Relaxed structures: Pm-3m YZn(100) on Pnma BaCO3(101)

9 cells of YZn(100) on 2 of BaCO3(101), with [001] along [010]; the film is strained by +2.3% and −0.1% in the plane and −1.0% along its normal. The learned potential PET-MAD placed the film on the substrate, for up to three pairs of terminations. DFT then relaxed up to 6 Å on each side of the interface, with the rest of the substrate held and the rest of the film rigid, and the same atoms of each slab alone.

The interface (32 Ba, 32 C, 96 O, 36 Y and 36 Zn atoms), relaxed in r2SCAN+rVV10:
232
Lattice="10.6455 0 0 0 10.9029 0 0 0 48" pbc="T T F"
O 2.86 10.708 7.091
O 5.108 10.702 7.101
O 8.183 10.708 7.091
O 10.431 10.702 7.101
C 3.984 0.339 7.39
C 9.306 0.339 7.39
Ba 1.323 2.091 7.456
Ba 6.646 2.091 7.456
O 0.213 4.519 7.907
O 2.439 4.506 7.921
O 5.535 4.519 7.907
O 7.762 4.506 7.921
O 3.985 1.497 8.003
O 9.307 1.497 8.003
C 1.327 5.086 8.181
C 6.65 5.086 8.181
Ba 1.328 8.829 8.197
Ba 6.651 8.829 8.197
O 1.331 6.248 8.779
O 6.654 6.248 8.779
O 3.989 8.286 9.044
O 9.312 8.286 9.044
Ba 3.989 5.659 9.805
Ba 9.312 5.659 9.805
C 3.989 9.294 9.84
C 9.312 9.294 9.84
O 1.33 2.111 10.075
O 6.653 2.111 10.075
O 2.875 9.822 10.219
O 5.105 9.817 10.225
O 8.197 9.822 10.219
O 10.428 9.817 10.225
Ba 3.992 1.452 10.784
Ba 9.315 1.452 10.784
C 1.33 3.216 10.752
C 6.653 3.216 10.752
O 2.446 3.745 11.109
O 7.769 3.745 11.109
O 0.215 3.75 11.103
O 5.538 3.75 11.103
O 2.871 7.011 12.123
O 5.113 7.011 12.123
O 8.194 7.011 12.123
O 10.436 7.011 12.123
Ba 1.331 9.323 12.447
Ba 6.653 9.323 12.447
C 3.992 7.542 12.496
C 9.315 7.542 12.496
O 0.21 0.952 12.988
O 2.452 0.952 12.988
O 5.532 0.952 12.988
O 7.774 0.952 12.988
O 3.992 8.628 13.2
O 9.315 8.628 13.2
Ba 1.331 5.095 13.307
Ba 6.653 5.095 13.307
C 1.331 1.482 13.361
C 6.653 1.482 13.361
O 1.331 2.512 14.145
O 6.653 2.512 14.145
O 3.992 4.622 14.216
O 9.315 4.622 14.216
C 3.992 5.652 15
C 9.315 5.652 15
Ba 3.992 2.038 15.054
Ba 9.315 2.038 15.054
O 1.331 9.408 15.161
O 6.653 9.408 15.161
O 2.871 6.181 15.373
O 5.113 6.181 15.373
O 8.194 6.181 15.373
O 10.436 6.181 15.373
Ba 3.992 8.714 15.914
Ba 9.315 8.714 15.914
C 1.331 10.495 15.865
C 6.653 10.495 15.865
O 0.21 0.122 16.237
O 2.452 0.122 16.237
O 5.532 0.122 16.237
O 7.774 0.122 16.237
O 2.871 3.404 17.253
O 5.113 3.404 17.253
O 8.194 3.404 17.253
O 10.436 3.404 17.253
C 3.992 3.935 17.626
C 9.315 3.935 17.626
Ba 1.331 5.716 17.577
Ba 6.653 5.716 17.577
O 0.21 8.248 18.118
O 2.452 8.248 18.118
O 5.532 8.248 18.118
O 7.774 8.248 18.118
O 3.992 5.021 18.33
O 9.315 5.021 18.33
Ba 1.331 1.488 18.437
Ba 6.653 1.488 18.437
C 1.331 8.778 18.491
C 6.653 8.778 18.491
O 3.992 1.014 19.346
O 9.315 1.014 19.346
O 1.331 9.807 19.275
O 6.653 9.807 19.275
C 3.992 2.044 20.13
C 9.315 2.044 20.13
Ba 3.992 9.334 20.184
Ba 9.315 9.334 20.184
O 1.331 5.801 20.291
O 6.653 5.801 20.291
O 2.871 2.574 20.503
O 5.113 2.574 20.503
O 8.194 2.574 20.503
O 10.436 2.574 20.503
Ba 3.992 5.106 21.044
Ba 9.315 5.106 21.044
C 1.331 6.887 20.995
C 6.653 6.887 20.995
O 0.215 7.405 21.383
O 2.446 7.405 21.383
O 5.537 7.408 21.376
O 7.77 7.408 21.376
O 5.104 10.559 22.445
O 8.204 10.56 22.445
Ba 6.654 2.041 22.577
Ba 1.331 2.053 22.612
O 2.866 10.524 22.565
O 10.442 10.524 22.566
C 3.989 0.226 22.746
C 9.32 0.227 22.747
O 3.994 1.433 23.208
O 9.315 1.433 23.208
O 0.212 4.537 23.293
O 2.452 4.537 23.293
O 5.535 4.541 23.276
O 7.774 4.54 23.276
C 6.655 5.061 23.65
C 1.332 5.055 23.668
Ba 6.655 8.674 23.774
Ba 1.333 8.659 23.943
O 6.655 6.077 24.445
O 1.332 6.069 24.468
O 4.025 8.245 24.889
O 9.286 8.245 24.889
O 6.656 1.829 25.193
O 1.334 2.091 25.247
Ba 4.027 5.54 25.467
Ba 9.284 5.54 25.467
Ba 3.985 1.296 25.839
Ba 9.329 1.297 25.84
C 4.129 9.185 25.762
C 9.184 9.185 25.762
C 6.656 2.892 25.92
O 5.277 9.733 26.003
O 8.036 9.735 26.004
C 1.335 2.943 26.209
O 5.548 3.407 26.335
O 7.765 3.407 26.335
O 3.065 9.682 26.31
O 10.249 9.681 26.309
O 0.206 3.379 26.671
O 2.463 3.379 26.671
Y 6.659 9.947 28.156
Y 6.66 3.173 28.659
Y 3.053 10.072 28.745
Y 10.267 10.072 28.744
Y 3.058 3.129 28.951
Y 10.263 3.128 28.951
Y 6.661 6.593 28.983
Y 3.107 6.648 29.142
Y 10.215 6.648 29.141
Zn 5.053 1.014 30.01
Zn 8.267 1.014 30.009
Zn 1.338 1.095 30.363
Zn 5.027 8.611 30.408
Zn 8.294 8.611 30.407
Zn 4.933 4.784 30.608
Zn 8.389 4.784 30.608
Zn 1.337 8.514 30.627
Zn 1.338 4.816 30.704
Y 6.661 2.912 32.19
Y 3.152 10.317 32.223
Y 6.661 10.345 32.174
Y 10.169 10.317 32.223
Y 3.141 2.923 32.27
Y 10.181 2.923 32.27
Y 3.163 6.677 32.308
Y 6.66 6.684 32.288
Y 10.158 6.677 32.307
Zn 1.338 1.192 33.984
Zn 4.886 1.192 33.984
Zn 8.435 1.192 33.984
Zn 1.338 4.827 33.984
Zn 4.886 4.827 33.984
Zn 8.435 4.827 33.984
Zn 1.338 8.461 33.984
Zn 4.886 8.461 33.984
Zn 8.435 8.461 33.984
Y 3.112 3.009 35.743
Y 6.661 3.009 35.743
Y 10.209 3.009 35.743
Y 3.112 6.644 35.743
Y 6.661 6.644 35.743
Y 10.209 6.644 35.743
Y 3.112 10.278 35.743
Y 6.661 10.278 35.743
Y 10.209 10.278 35.743
Zn 1.34 1.194 37.485
Zn 4.889 1.194 37.485
Zn 8.437 1.194 37.485
Zn 1.34 4.828 37.485
Zn 4.889 4.828 37.485
Zn 8.437 4.828 37.485
Zn 1.34 8.463 37.485
Zn 4.889 8.463 37.485
Zn 8.437 8.463 37.485
Y 3.11 3.005 39.264
Y 6.658 3.005 39.264
Y 10.207 3.005 39.264
Y 3.11 6.639 39.264
Y 6.658 6.639 39.264
Y 10.207 6.639 39.264
Y 3.11 10.273 39.264
Y 6.658 10.273 39.264
Y 10.207 10.273 39.264
Zn 1.338 1.188 40.828
Zn 4.887 1.188 40.828
Zn 8.435 1.188 40.828
Zn 1.338 4.823 40.828
Zn 4.887 4.823 40.828
Zn 8.435 4.823 40.828
Zn 1.338 8.457 40.828
Zn 4.887 8.457 40.828
Zn 8.435 8.457 40.828

The strained slab of Pm-3m YZn(100) alone (36 Y and 36 Zn atoms), relaxed in r2SCAN+rVV10:
72
Lattice="10.6455 0 0 0 10.9029 0 0 0 25.6" pbc="T T F"
Y 3.116 2.945 6.836
Y 6.664 2.944 6.837
Y 10.212 2.946 6.836
Y 3.115 6.58 6.837
Y 6.664 6.578 6.836
Y 10.212 6.58 6.837
Y 3.115 10.214 6.837
Y 6.664 10.214 6.837
Y 10.212 10.215 6.837
Zn 1.341 1.129 8.433
Zn 4.889 1.129 8.434
Zn 8.439 1.129 8.434
Zn 1.341 4.761 8.431
Zn 4.889 4.762 8.433
Zn 8.438 4.762 8.432
Zn 1.341 8.398 8.432
Zn 4.891 8.398 8.432
Zn 8.437 8.398 8.432
Y 3.115 2.946 10.237
Y 6.663 2.946 10.237
Y 10.212 2.945 10.237
Y 3.115 6.58 10.236
Y 6.664 6.58 10.237
Y 10.213 6.579 10.236
Y 3.116 10.214 10.237
Y 6.664 10.215 10.237
Y 10.213 10.213 10.237
Zn 1.341 1.129 11.97
Zn 4.889 1.129 11.97
Zn 8.438 1.129 11.97
Zn 1.341 4.763 11.97
Zn 4.889 4.763 11.97
Zn 8.438 4.763 11.97
Zn 1.341 8.397 11.97
Zn 4.889 8.397 11.97
Zn 8.438 8.397 11.97
Y 3.115 2.946 13.729
Y 6.664 2.946 13.729
Y 10.212 2.946 13.729
Y 3.115 6.58 13.729
Y 6.664 6.58 13.729
Y 10.212 6.58 13.729
Y 3.115 10.214 13.729
Y 6.664 10.214 13.729
Y 10.212 10.214 13.729
Zn 1.343 1.13 15.471
Zn 4.892 1.13 15.471
Zn 8.44 1.13 15.471
Zn 1.343 4.764 15.471
Zn 4.892 4.764 15.471
Zn 8.44 4.764 15.471
Zn 1.343 8.399 15.471
Zn 4.892 8.399 15.471
Zn 8.44 8.399 15.471
Y 3.113 2.941 17.251
Y 6.661 2.941 17.251
Y 10.21 2.941 17.251
Y 3.113 6.575 17.251
Y 6.661 6.575 17.251
Y 10.21 6.575 17.251
Y 3.113 10.21 17.251
Y 6.661 10.21 17.251
Y 10.21 10.21 17.251
Zn 1.342 1.125 18.814
Zn 4.89 1.125 18.814
Zn 8.439 1.125 18.814
Zn 1.342 4.759 18.814
Zn 4.89 4.759 18.814
Zn 8.439 4.759 18.814
Zn 1.342 8.393 18.814
Zn 4.89 8.393 18.814
Zn 8.439 8.393 18.814

The interface (32 Ba, 32 C, 96 O, 36 Y and 36 Zn atoms), relaxed in r2SCAN+rVV10:
232
Lattice="10.6455 0 0 0 10.9029 0 0 0 48" pbc="T T F"
O 2.86 10.708 7.202
O 5.108 10.702 7.212
O 8.183 10.708 7.202
O 10.431 10.702 7.212
C 3.984 0.339 7.501
C 9.306 0.339 7.501
Ba 1.323 2.091 7.566
Ba 6.646 2.091 7.566
O 0.213 4.519 8.018
O 2.439 4.506 8.032
O 5.535 4.519 8.018
O 7.762 4.506 8.032
O 3.985 1.497 8.113
O 9.307 1.497 8.113
C 1.327 5.086 8.291
C 6.65 5.086 8.291
Ba 1.328 8.829 8.307
Ba 6.651 8.829 8.307
O 1.331 6.248 8.89
O 6.654 6.248 8.89
O 3.989 8.286 9.154
O 9.312 8.286 9.154
Ba 3.989 5.659 9.916
Ba 9.312 5.659 9.916
C 3.989 9.294 9.951
C 9.312 9.294 9.951
O 1.33 2.111 10.186
O 6.653 2.111 10.186
O 2.875 9.822 10.33
O 5.105 9.817 10.335
O 8.197 9.822 10.33
O 10.428 9.817 10.335
Ba 3.992 1.452 10.895
Ba 9.315 1.452 10.895
C 1.33 3.216 10.863
C 6.653 3.216 10.863
O 2.446 3.745 11.22
O 7.769 3.745 11.22
O 0.215 3.75 11.214
O 5.538 3.75 11.214
O 2.871 7.011 12.234
O 5.113 7.011 12.234
O 8.194 7.011 12.234
O 10.436 7.011 12.234
C 3.992 7.542 12.606
C 9.315 7.542 12.606
Ba 1.331 9.323 12.557
Ba 6.653 9.323 12.557
O 0.21 0.952 13.098
O 2.452 0.952 13.098
O 5.532 0.952 13.098
O 7.774 0.952 13.098
O 3.992 8.628 13.31
O 9.315 8.628 13.31
Ba 1.331 5.095 13.418
Ba 6.653 5.095 13.418
C 1.331 1.482 13.472
C 6.653 1.482 13.472
O 1.331 2.512 14.256
O 6.653 2.512 14.256
O 3.992 4.622 14.326
O 9.315 4.622 14.326
C 3.992 5.652 15.11
C 9.315 5.652 15.11
Ba 3.992 2.038 15.164
Ba 9.315 2.038 15.164
O 1.331 9.408 15.272
O 6.653 9.408 15.272
O 2.871 6.181 15.484
O 5.113 6.181 15.484
O 8.194 6.181 15.484
O 10.436 6.181 15.484
Ba 3.992 8.714 16.025
Ba 9.315 8.714 16.025
C 1.331 10.495 15.976
C 6.653 10.495 15.976
O 0.21 0.122 16.348
O 2.452 0.122 16.348
O 5.532 0.122 16.348
O 7.774 0.122 16.348
O 2.871 3.404 17.364
O 5.113 3.404 17.364
O 8.194 3.404 17.364
O 10.436 3.404 17.364
C 3.992 3.935 17.736
C 9.315 3.935 17.736
Ba 1.331 5.716 17.687
Ba 6.653 5.716 17.687
O 0.21 8.248 18.228
O 2.452 8.248 18.228
O 5.532 8.248 18.228
O 7.774 8.248 18.228
O 3.992 5.021 18.44
O 9.315 5.021 18.44
Ba 1.331 1.488 18.548
Ba 6.653 1.488 18.548
C 1.331 8.778 18.602
C 6.653 8.778 18.602
O 1.331 9.807 19.386
O 6.653 9.807 19.386
O 3.992 1.014 19.456
O 9.315 1.014 19.456
C 3.992 2.044 20.24
C 9.315 2.044 20.24
Ba 3.992 9.334 20.294
Ba 9.315 9.334 20.294
O 1.331 5.801 20.402
O 6.653 5.801 20.402
O 2.871 2.574 20.614
O 5.113 2.574 20.614
O 8.194 2.574 20.614
O 10.436 2.574 20.614
C 1.331 6.887 21.106
C 6.653 6.887 21.106
Ba 3.992 5.106 21.155
Ba 9.315 5.106 21.155
O 0.213 7.409 21.484
O 2.445 7.411 21.485
O 5.538 7.418 21.469
O 7.774 7.409 21.474
O 8.201 10.722 22.442
O 5.099 10.714 22.45
O 2.869 10.646 22.567
O 10.429 10.646 22.582
Ba 1.329 2.082 22.807
Ba 6.646 2.103 22.782
C 3.989 0.309 22.871
C 9.309 0.32 22.869
O 5.557 4.685 23.346
O 0.206 4.615 23.419
O 2.443 4.623 23.402
O 7.791 4.644 23.403
O 9.309 1.42 23.541
O 3.986 1.402 23.559
Ba 6.678 8.772 23.68
C 1.325 5.135 23.794
C 6.673 5.181 23.759
Ba 1.321 8.722 23.777
O 1.328 6.142 24.6
O 6.673 6.184 24.569
O 3.996 8.2 24.569
O 9.357 8.196 24.704
C 4.035 9.229 25.34
C 9.301 9.267 25.421
O 1.32 1.949 25.544
O 6.645 1.915 25.461
Ba 4.018 5.673 25.467
Ba 9.302 5.657 25.524
O 5.095 9.895 25.521
O 8.234 9.938 25.527
O 2.915 9.625 25.91
C 6.561 3.068 26.025
O 10.404 9.694 25.994
C 1.323 3.075 26.155
Ba 4.026 1.304 26.268
Ba 9.253 1.368 26.259
O 5.434 3.604 26.252
O 7.667 3.649 26.401
O 0.21 3.633 26.484
O 2.461 3.619 26.459
Zn 2.708 9.306 27.932
Zn 0.058 9.472 28.039
Zn 7.585 3.996 28.446
Zn 2.677 4.109 28.483
Zn 10.525 3.989 28.703
Zn 7.051 7.035 28.716
Zn 6.977 10.785 28.715
Zn 3.083 6.916 28.833
Zn 10.591 6.951 28.909
Y 5.145 5.266 30.24
Y 5.068 8.919 30.164
Y 1.591 1.685 30.321
Y 5.185 1.673 30.369
Y 8.648 1.785 30.377
Y 8.684 8.999 30.367
Y 1.54 8.99 30.48
Y 8.688 5.39 30.561
Y 1.593 5.268 30.703
Zn 3.479 7.164 32.091
Zn 6.791 7.191 32.093
Zn 6.857 10.75 32.063
Zn 3.404 10.805 32.132
Zn 3.425 3.421 32.229
Zn 6.845 3.495 32.193
Zn 10.433 7.217 32.214
Zn 10.425 10.819 32.178
Zn 10.439 3.421 32.262
Y 1.577 1.687 33.922
Y 5.126 1.687 33.922
Y 8.674 1.687 33.922
Y 1.577 5.321 33.922
Y 5.126 5.321 33.922
Y 8.674 5.321 33.922
Y 1.577 8.956 33.922
Y 5.126 8.956 33.922
Y 8.674 8.956 33.922
Zn 3.351 3.504 35.682
Zn 6.9 3.504 35.682
Zn 10.448 3.504 35.682
Zn 3.351 7.138 35.682
Zn 6.9 7.138 35.682
Zn 10.448 7.138 35.682
Zn 3.351 10.773 35.682
Zn 6.9 10.773 35.682
Zn 10.448 10.773 35.682
Y 1.577 1.687 37.423
Y 5.125 1.687 37.423
Y 8.674 1.687 37.423
Y 1.577 5.322 37.423
Y 5.125 5.322 37.423
Y 8.674 5.322 37.423
Y 1.577 8.956 37.423
Y 5.125 8.956 37.423
Y 8.674 8.956 37.423
Zn 3.35 3.504 39.25
Zn 6.899 3.504 39.25
Zn 10.447 3.504 39.25
Zn 3.35 7.138 39.25
Zn 6.899 7.138 39.25
Zn 10.447 7.138 39.25
Zn 3.35 10.773 39.25
Zn 6.899 10.773 39.25
Zn 10.447 10.773 39.25
Y 1.575 1.683 40.853
Y 5.123 1.683 40.853
Y 8.672 1.683 40.853
Y 1.575 5.317 40.853
Y 5.123 5.317 40.853
Y 8.672 5.317 40.853
Y 1.575 8.951 40.853
Y 5.123 8.951 40.853
Y 8.672 8.951 40.853

The strained slab of Pm-3m YZn(100) alone (36 Y and 36 Zn atoms), relaxed in r2SCAN+rVV10:
72
Lattice="10.6455 0 0 0 10.9029 0 0 0 25.6" pbc="T T F"
Zn 3.322 3.491 6.679
Zn 6.889 3.488 6.675
Zn 10.455 3.488 6.68
Zn 3.325 7.124 6.676
Zn 6.892 7.122 6.673
Zn 10.448 7.121 6.677
Zn 3.324 10.767 6.678
Zn 6.887 10.773 6.674
Zn 10.454 10.772 6.677
Y 1.567 1.675 8.341
Y 5.113 1.677 8.328
Y 8.664 1.676 8.329
Y 1.565 5.31 8.338
Y 5.113 5.31 8.325
Y 8.664 5.309 8.326
Y 1.565 8.943 8.333
Y 5.114 8.945 8.321
Y 8.664 8.946 8.321
Zn 3.345 3.495 10.134
Zn 6.888 3.494 10.129
Zn 10.434 3.494 10.134
Zn 3.345 7.129 10.131
Zn 6.89 7.129 10.126
Zn 10.432 7.129 10.131
Zn 3.345 10.759 10.132
Zn 6.889 10.761 10.127
Zn 10.434 10.76 10.133
Y 1.566 1.677 11.885
Y 5.115 1.677 11.885
Y 8.663 1.677 11.885
Y 1.566 5.311 11.885
Y 5.115 5.311 11.885
Y 8.663 5.311 11.885
Y 1.566 8.945 11.885
Y 5.115 8.945 11.885
Y 8.663 8.945 11.885
Zn 3.341 3.494 13.644
Zn 6.889 3.494 13.644
Zn 10.438 3.494 13.644
Zn 3.341 7.128 13.644
Zn 6.889 7.128 13.644
Zn 10.438 7.128 13.644
Zn 3.341 10.762 13.644
Zn 6.889 10.762 13.644
Zn 10.438 10.762 13.644
Y 1.566 1.677 15.386
Y 5.115 1.677 15.386
Y 8.663 1.677 15.386
Y 1.566 5.311 15.386
Y 5.115 5.311 15.386
Y 8.663 5.311 15.386
Y 1.566 8.945 15.386
Y 5.115 8.945 15.386
Y 8.663 8.945 15.386
Zn 3.339 3.494 17.212
Zn 6.888 3.494 17.212
Zn 10.437 3.494 17.212
Zn 3.339 7.128 17.212
Zn 6.888 7.128 17.212
Zn 10.437 7.128 17.212
Zn 3.339 10.762 17.212
Zn 6.888 10.762 17.212
Zn 10.437 10.762 17.212
Y 1.564 1.672 18.816
Y 5.113 1.672 18.816
Y 8.661 1.672 18.816
Y 1.564 5.306 18.816
Y 5.113 5.306 18.816
Y 8.661 5.306 18.816
Y 1.564 8.941 18.816
Y 5.113 8.941 18.816
Y 8.661 8.941 18.816
